Relaxed structures from a DFT study of GeH4 adsorbed on bare Rh(111)

They can include metastable forms and reference structures, such as a clean host or a free molecule. Learned potentials proposed many of the starting structures, and made any amorphous part.

A slab (GeH4Rh64), relaxed in r2SCAN+rVV10 with the first 32 atoms held:
69
Lattice="10.7142 0 0 -5.3571 9.2788 0 0 0 23" pbc="T T F"
Rh 0 1.546 5
Rh 2.679 1.546 5
Rh 5.357 1.546 5
Rh 8.036 1.546 5
Rh -1.339 3.866 5
Rh 1.339 3.866 5
Rh 4.018 3.866 5
Rh 6.696 3.866 5
Rh -2.679 6.186 5
Rh 0 6.186 5
Rh 2.679 6.186 5
Rh 5.357 6.186 5
Rh -4.018 8.506 5
Rh -1.339 8.506 5
Rh 1.339 8.506 5
Rh 4.018 8.506 5
Rh 1.339 0.773 7.187
Rh 4.018 0.773 7.187
Rh 6.696 0.773 7.187
Rh 9.375 0.773 7.187
Rh 0 3.093 7.187
Rh 2.679 3.093 7.187
Rh 5.357 3.093 7.187
Rh 8.036 3.093 7.187
Rh -1.339 5.413 7.187
Rh 1.339 5.413 7.187
Rh 4.018 5.413 7.187
Rh 6.696 5.413 7.187
Rh -2.679 7.732 7.187
Rh 0 7.732 7.187
Rh 2.679 7.732 7.187
Rh 5.357 7.732 7.187
Rh 2.677 0.004 9.341
Rh 5.361 0.01 9.347
Rh 8.026 0.012 9.344
Rh 10.709 0.003 9.336
Rh 1.335 2.316 9.333
Rh 4.026 2.321 9.346
Rh 9.36 2.321 9.344
Rh -0.015 4.635 9.336
Rh 2.688 4.634 9.335
Rh 5.359 4.631 9.346
Rh 8.028 4.63 9.347
Rh -1.348 6.964 9.332
Rh 1.335 6.974 9.336
Rh 4.018 6.964 9.333
Rh 6.692 6.958 9.341
Rh 6.691 2.322 9.363
Rh 0.023 1.559 11.511
Rh 2.63 1.567 11.514
Rh -1.313 3.889 11.493
Rh 1.328 3.879 11.481
Rh 3.968 3.894 11.495
Rh -2.659 6.212 11.511
Rh -0.004 6.188 11.478
Rh 2.662 6.189 11.482
Rh 5.315 6.218 11.514
Rh -4.027 8.511 11.493
Rh -1.352 8.475 11.511
Rh 1.332 8.471 11.493
Rh 4.018 8.479 11.511
Rh 5.312 1.533 11.582
Rh 8.061 1.531 11.588
Rh 6.686 3.911 11.583
H 3.995 0.779 12.52
H 9.36 0.782 12.533
H 6.68 5.429 12.52
Ge 6.684 2.326 13.338
H 6.68 2.329 14.872

A slab (GeH4Rh64), relaxed in r2SCAN+rVV10 with the first 32 atoms held:
69
Lattice="10.7142 0 0 -5.3571 9.2788 0 0 0 23" pbc="T T F"
Rh 0 1.546 5
Rh 2.679 1.546 5
Rh 5.357 1.546 5
Rh 8.036 1.546 5
Rh -1.339 3.866 5
Rh 1.339 3.866 5
Rh 4.018 3.866 5
Rh 6.696 3.866 5
Rh -2.679 6.186 5
Rh 0 6.186 5
Rh 2.679 6.186 5
Rh 5.357 6.186 5
Rh -4.018 8.506 5
Rh -1.339 8.506 5
Rh 1.339 8.506 5
Rh 4.018 8.506 5
Rh 1.339 0.773 7.187
Rh 4.018 0.773 7.187
Rh 6.696 0.773 7.187
Rh 9.375 0.773 7.187
Rh 0 3.093 7.187
Rh 2.679 3.093 7.187
Rh 5.357 3.093 7.187
Rh 8.036 3.093 7.187
Rh -1.339 5.413 7.187
Rh 1.339 5.413 7.187
Rh 4.018 5.413 7.187
Rh 6.696 5.413 7.187
Rh -2.679 7.732 7.187
Rh 0 7.732 7.187
Rh 2.679 7.732 7.187
Rh 5.357 7.732 7.187
Rh 2.677 -0.001 9.331
Rh 10.711 0.002 9.339
Rh -1.336 2.331 9.334
Rh 1.338 2.327 9.338
Rh 4.008 2.332 9.339
Rh 6.689 2.323 9.33
Rh -2.672 4.642 9.336
Rh 5.343 4.642 9.334
Rh -1.345 6.962 9.335
Rh 4.014 6.961 9.34
Rh 6.694 6.96 9.335
Rh 0.003 9.272 9.335
Rh 2.669 9.272 9.333
Rh 0.01 4.647 9.353
Rh 2.668 4.649 9.355
Rh 1.338 6.947 9.351
Rh 2.677 1.516 11.502
Rh 5.363 1.547 11.485
Rh 8.034 1.55 11.479
Rh -0.023 1.552 11.484
Rh -1.375 3.846 11.494
Rh 4.061 3.853 11.518
Rh 6.69 3.868 11.481
Rh -2.721 6.186 11.515
Rh 5.38 6.178 11.516
Rh -4.032 8.525 11.479
Rh -1.36 8.543 11.51
Rh 4.011 8.542 11.515
Rh 1.329 8.552 11.491
Rh 1.317 3.846 11.611
Rh -0.045 6.21 11.596
Rh 2.689 6.218 11.598
H 2.64 3.034 12.506
H 4.027 6.947 12.523
H -1.334 6.959 12.532
Ge 1.302 5.457 13.365
H 1.343 5.436 14.896

A slab (GeH4Rh64), relaxed in rev-vdW-DF2 with the first 32 atoms held:
69
Lattice="10.7806 0 0 -5.3903 9.3363 0 0 0 23.1426" pbc="T T F"
Rh 0 1.556 5.031
Rh 2.696 1.556 5.031
Rh 5.39 1.556 5.031
Rh 8.086 1.556 5.031
Rh -1.347 3.89 5.031
Rh 1.347 3.89 5.031
Rh 4.043 3.89 5.031
Rh 6.737 3.89 5.031
Rh -2.696 6.224 5.031
Rh 0 6.224 5.031
Rh 2.696 6.224 5.031
Rh 5.39 6.224 5.031
Rh -4.043 8.559 5.031
Rh -1.347 8.559 5.031
Rh 1.347 8.559 5.031
Rh 4.043 8.559 5.031
Rh 1.347 0.778 7.232
Rh 4.043 0.778 7.232
Rh 6.737 0.778 7.232
Rh 9.433 0.778 7.232
Rh 0 3.112 7.232
Rh 2.696 3.112 7.232
Rh 5.39 3.112 7.232
Rh 8.086 3.112 7.232
Rh -1.347 5.447 7.232
Rh 1.347 5.447 7.232
Rh 4.043 5.447 7.232
Rh 6.738 5.447 7.232
Rh -2.696 7.78 7.232
Rh 0 7.78 7.232
Rh 2.696 7.78 7.232
Rh 5.39 7.78 7.232
Rh 2.692 0.004 9.401
Rh 5.393 0.009 9.407
Rh 8.076 0.011 9.405
Rh 10.775 0.003 9.397
Rh 1.343 2.332 9.393
Rh 4.049 2.337 9.407
Rh 6.733 2.337 9.42
Rh 9.419 2.337 9.405
Rh -0.014 4.665 9.395
Rh 2.702 4.664 9.394
Rh 5.391 4.662 9.407
Rh 8.079 4.66 9.407
Rh -1.357 7.008 9.393
Rh 1.343 7.015 9.395
Rh 4.042 7.007 9.393
Rh 6.733 7.003 9.401
Rh 5.346 1.543 11.648
Rh 0.023 1.569 11.584
Rh 2.648 1.576 11.586
Rh -1.321 3.913 11.566
Rh 1.337 3.901 11.554
Rh 3.994 3.918 11.568
Rh 6.727 3.934 11.648
Rh -2.675 6.249 11.583
Rh -0.005 6.226 11.551
Rh 2.68 6.227 11.554
Rh 5.349 6.255 11.586
Rh -1.359 8.528 11.583
Rh 1.341 8.523 11.566
Rh 4.043 8.532 11.584
Rh -4.051 8.563 11.566
Rh 8.111 1.541 11.653
H 4.017 0.781 12.598
H 9.421 0.785 12.61
H 6.723 5.466 12.598
Ge 6.727 2.34 13.428
H 6.723 2.342 14.98

A slab (GeH4Rh64), relaxed in vdW-DF2 with the first 32 atoms held:
69
Lattice="11.1738 0 0 -5.5869 9.6768 0 0 0 23.9867" pbc="T T F"
Rh 0 1.612 5.214
Rh 2.794 1.612 5.214
Rh 5.587 1.612 5.214
Rh 8.381 1.612 5.214
Rh -1.396 4.032 5.214
Rh 1.396 4.032 5.214
Rh 4.19 4.032 5.214
Rh 6.983 4.032 5.214
Rh -2.794 6.451 5.214
Rh 0 6.451 5.214
Rh 2.794 6.451 5.214
Rh 5.587 6.451 5.214
Rh -4.19 8.871 5.214
Rh -1.396 8.871 5.214
Rh 1.396 8.871 5.214
Rh 4.19 8.871 5.214
Rh 1.396 0.806 7.495
Rh 4.19 0.806 7.495
Rh 6.983 0.806 7.495
Rh 9.777 0.806 7.495
Rh 0 3.226 7.495
Rh 2.794 3.226 7.495
Rh 5.587 3.226 7.495
Rh 8.381 3.226 7.495
Rh -1.396 5.645 7.495
Rh 1.396 5.645 7.495
Rh 4.19 5.645 7.495
Rh 6.983 5.645 7.495
Rh -2.794 8.064 7.495
Rh 0 8.064 7.495
Rh 2.794 8.064 7.495
Rh 5.587 8.064 7.495
Rh 2.791 0.005 9.74
Rh 5.591 0.013 9.747
Rh 8.369 0.015 9.745
Rh 11.167 0.004 9.734
Rh 1.392 2.416 9.732
Rh 4.199 2.42 9.747
Rh 9.758 2.421 9.745
Rh -0.015 4.836 9.731
Rh 2.801 4.834 9.729
Rh 5.59 4.83 9.747
Rh 8.371 4.828 9.747
Rh -1.408 7.264 9.731
Rh 1.391 7.272 9.731
Rh 4.191 7.263 9.732
Rh 6.978 7.256 9.74
Rh 6.978 2.422 9.769
Rh 0.031 1.629 12.007
Rh 2.739 1.639 12.014
Rh 1.387 4.044 11.971
Rh -1.364 4.058 11.978
Rh 4.133 4.064 11.981
Rh -2.764 6.478 12.007
Rh -0.005 6.454 11.968
Rh 2.777 6.454 11.972
Rh 5.536 6.485 12.014
Rh -1.406 8.831 12.007
Rh 1.39 8.828 11.978
Rh 4.191 8.835 12.007
Rh -4.2 8.876 11.981
Rh 5.542 1.598 12.095
Rh 8.408 1.597 12.105
Rh 6.974 4.078 12.095
H 4.145 0.8 12.983
H 9.774 0.808 13.001
H 6.966 5.687 12.983
Ge 6.97 2.427 13.901
H 6.964 2.43 15.465

A slab (GeH4Rh64), relaxed in RPBE with the first 32 atoms held:
69
Lattice="10.8985 0 0 -5.4492 9.4384 0 0 0 23.3956" pbc="T T F"
Rh 0 1.573 5.086
Rh 2.725 1.573 5.086
Rh 5.449 1.573 5.086
Rh 8.174 1.573 5.086
Rh -1.362 3.933 5.086
Rh 1.362 3.933 5.086
Rh 4.087 3.933 5.086
Rh 6.811 3.933 5.086
Rh -2.725 6.292 5.086
Rh 0 6.292 5.086
Rh 2.725 6.292 5.086
Rh 5.449 6.292 5.086
Rh -4.087 8.652 5.086
Rh -1.362 8.652 5.086
Rh 1.362 8.652 5.086
Rh 4.087 8.652 5.086
Rh 1.362 0.786 7.311
Rh 4.087 0.786 7.311
Rh 6.811 0.786 7.311
Rh 9.536 0.786 7.311
Rh 0 3.146 7.311
Rh 2.725 3.146 7.311
Rh 5.449 3.146 7.311
Rh 8.174 3.146 7.311
Rh -1.362 5.506 7.311
Rh 1.362 5.506 7.311
Rh 4.087 5.506 7.311
Rh 6.811 5.506 7.311
Rh -2.725 7.865 7.311
Rh 0 7.865 7.311
Rh 2.725 7.865 7.311
Rh 5.449 7.865 7.311
Rh 2.722 0.004 9.5
Rh 5.453 0.01 9.507
Rh 8.164 0.011 9.504
Rh 10.893 0.003 9.496
Rh 1.358 2.356 9.493
Rh 4.094 2.362 9.506
Rh 6.806 2.362 9.521
Rh 9.521 2.362 9.504
Rh -0.014 4.716 9.494
Rh 2.732 4.715 9.494
Rh 5.451 4.712 9.506
Rh 8.167 4.71 9.507
Rh -1.372 7.084 9.493
Rh 1.358 7.093 9.495
Rh 4.087 7.084 9.494
Rh 6.807 7.079 9.5
Rh 0.022 1.584 11.706
Rh 2.679 1.591 11.709
Rh 1.352 3.943 11.675
Rh -1.333 3.956 11.688
Rh 4.036 3.962 11.69
Rh -2.707 6.316 11.706
Rh -0.005 6.295 11.672
Rh 2.711 6.295 11.675
Rh 5.411 6.322 11.709
Rh -1.375 8.624 11.706
Rh 1.356 8.615 11.688
Rh 4.088 8.627 11.707
Rh -4.096 8.656 11.687
Rh 5.404 1.558 11.783
Rh 8.201 1.557 11.789
Rh 6.801 3.978 11.783
H 4.062 0.79 12.706
H 9.524 0.793 12.719
H 6.796 5.526 12.707
Ge 6.801 2.365 13.566
H 6.797 2.367 15.123
